Relaxed structures: Pm-3m TiIr3(110) on Fm-3m CoSi2(110)

1 cell of TiIr3(110) on 1 of CoSi2(110), with [001] along [1-10]; the film is strained by −2.3% and −2.3% in the plane and +1.4% along its normal. The learned potential PET-MAD placed the film on the substrate, for up to three pairs of terminations. DFT then relaxed up to 6 Å on each side of the interface, with the rest of the substrate held and the rest of the film rigid, and the same atoms of each slab alone.

The interface (7 Co, 15 Ir, 14 Si and 5 Ti atoms), relaxed in r2SCAN+rVV10:
41
Lattice="3.7533 0 0 0 5.3079 0 0 0 38.4" pbc="T T F"
Co 3.749 0.003 6.522
Si 1.874 1.279 6.591
Si 1.873 4.032 6.586
Si 0 1.322 8.366
Co 1.876 2.656 8.392
Si 0 3.993 8.366
Co 3.751 0.001 10.233
Si 1.876 1.327 10.266
Si 1.876 3.986 10.268
Si 0 1.327 12.117
Co 1.877 2.654 12.117
Si 0 3.981 12.117
Co 0 0 14.008
Si 1.876 1.32 13.979
Si 1.876 3.998 13.965
Co 1.876 2.669 15.832
Si 3.753 1.318 15.863
Si 3.753 4.03 15.893
Si 1.876 1.375 17.652
Si 1.876 3.948 17.655
Co 3.752 0.052 17.82
Ir 1.875 5.298 19.639
Ir 1.875 2.62 19.651
Ir 3.751 3.95 20.971
Ti 3.751 1.297 21.075
Ir 1.875 2.63 22.421
Ir 1.875 5.281 22.373
Ir 3.751 1.3 23.762
Ti 3.751 3.958 23.754
Ir 1.875 2.624 25.141
Ir 1.874 5.28 25.138
Ti 3.751 1.297 26.517
Ir 3.751 3.952 26.516
Ir 1.875 2.62 27.883
Ir 1.875 5.283 27.885
Ir 3.752 1.298 29.286
Ti 3.75 3.953 29.255
Ir 1.876 2.633 30.669
Ir 1.875 5.27 30.668
Ti 3.752 1.3 31.85
Ir 0 3.95 31.926

The strained slab of Pm-3m TiIr3(110) alone (15 Ir and 5 Ti atoms), relaxed in r2SCAN+rVV10:
20
Lattice="3.7533 0 0 0 5.3079 0 0 0 25.6" pbc="T T F"
Ir 1.872 0.007 6.702
Ir 1.871 2.583 6.702
Ti 3.748 1.295 8.004
Ir 3.748 3.949 7.996
Ir 1.871 2.626 9.351
Ir 1.871 5.272 9.351
Ir 3.748 1.295 10.738
Ti 3.748 3.949 10.762
Ir 1.872 2.62 12.101
Ir 1.871 5.276 12.098
Ti 3.748 1.294 13.477
Ir 3.748 3.948 13.476
Ir 1.871 2.617 14.843
Ir 1.872 5.28 14.845
Ir 3.749 1.294 16.247
Ti 3.747 3.95 16.216
Ir 1.873 2.629 17.63
Ir 1.871 5.266 17.628
Ti 3.749 1.296 18.811
Ir 3.75 3.947 18.887

The interface (7 Co, 15 Ir, 14 Si and 5 Ti atoms), relaxed in r2SCAN+rVV10:
41
Lattice="3.7533 0 0 0 5.3079 0 0 0 40.32" pbc="T T F"
Co 3.749 0.003 7.451
Si 1.874 1.279 7.52
Si 1.873 4.032 7.515
Si 0 1.322 9.294
Co 1.876 2.656 9.321
Si 0 3.993 9.294
Co 3.751 0.001 11.162
Si 1.876 1.327 11.195
Si 1.876 3.986 11.196
Si 0 1.327 13.045
Co 1.877 2.654 13.045
Si 0 3.981 13.045
Si 1.878 1.32 14.902
Si 1.878 3.985 14.903
Co 0.001 5.306 14.948
Si 0.002 1.3 16.811
Co 1.878 2.651 16.78
Si 0.002 4.003 16.812
Si 1.879 1.331 18.559
Si 1.879 3.963 18.562
Co 0.003 5.305 18.814
Ir 1.882 2.641 20.563
Ti 1.882 5.294 20.781
Ir 0.005 1.331 21.945
Ir 0.005 3.945 21.948
Ti 1.882 2.638 23.443
Ir 1.882 5.292 23.353
Ir 0.005 1.311 24.72
Ir 0.005 3.964 24.719
Ir 1.882 2.637 26.108
Ti 1.882 5.291 26.108
Ir 0.005 1.311 27.483
Ir 0.006 3.963 27.487
Ir 1.883 5.292 28.844
Ti 1.882 2.639 28.855
Ir 0.007 1.309 30.224
Ir 0.005 3.966 30.221
Ir 1.884 2.64 31.614
Ti 1.885 5.295 31.589
Ir 0.006 1.282 32.87
Ir 0.009 3.998 32.87

The strained slab of Pm-3m TiIr3(110) alone (15 Ir and 5 Ti atoms), relaxed in r2SCAN+rVV10:
20
Lattice="3.7533 0 0 0 5.3079 0 0 0 25.6" pbc="T T F"
Ir 1.883 2.626 6.724
Ti 1.883 5.28 6.781
Ir 0.006 1.315 7.949
Ir 0.006 3.936 7.95
Ir 1.883 5.28 9.334
Ti 1.883 2.626 9.419
Ir 0.006 1.299 10.749
Ir 0.006 3.953 10.748
Ir 1.883 2.626 12.124
Ti 1.883 5.279 12.125
Ir 0.006 1.3 13.5
Ir 0.006 3.952 13.503
Ti 1.883 2.628 14.872
Ir 1.884 5.281 14.86
Ir 0.008 1.298 16.24
Ir 0.006 3.955 16.238
Ir 1.885 2.629 17.63
Ti 1.885 5.284 17.606
Ir 0.007 1.27 18.887
Ir 0.009 3.987 18.886
